Relaxed surfaces of Eu3Ag2 (R-3)

Miller indices refer to the conventional cell with roughly a = 9.6 Å, c = 18.1 Å. A slab's termination, or an adsorbate's site, needn't be the most stable one. Unless it was free, the lattice is the bulk crystal's, which may come from another functional.

A (10-11) slab with N added as an adsorbate (6 Ag, 9 Eu and 1 N atoms, net moment 65 μB), relaxed in RPBE with the first 8 atoms held:
16
Lattice="8.3421 0 0 -2.6195 7.9201 0 0 0 21.7649" pbc="T T F"
Ag 6.632 2.239 6.51
Eu 1.672 7.826 6.741
Eu 4.172 4.298 7.157
Eu -2.474 7.843 7.959
Eu 0.175 4.284 8.41
Ag 2.616 1.936 8.645
Ag 3.06 6.468 9.303
Eu 5.723 1.893 9.632
Ag 5.571 5.187 9.903
Ag 0.5 1.616 10.574
N 0.61 4.852 10.8
Eu 0.357 7.184 10.845
Eu 2.695 3.927 11.215
Eu -0.938 3.985 12.232
Eu 4.608 7.381 12.155
Ag 4.804 1.603 12.704

A (10-11) slab (6 Ag and 9 Eu atoms, net moment 65.8 μB), relaxed in RPBE with the first 8 atoms held:
15
Lattice="8.3421 0 0 -2.6195 7.9201 0 0 0 21.7649" pbc="T T F"
Ag 6.632 2.239 6.51
Eu 1.672 7.826 6.741
Eu 4.172 4.298 7.157
Eu -2.474 7.843 7.959
Eu 0.175 4.284 8.41
Ag 2.616 1.936 8.645
Ag 3.06 6.468 9.303
Eu 5.723 1.893 9.632
Ag 5.767 5.236 9.973
Ag 0.487 1.849 10.618
Eu 0.314 7.421 10.856
Eu 2.96 3.862 11.306
Eu 4.655 7.408 12.121
Eu -1.182 3.875 12.534
Ag 4.815 1.55 12.76
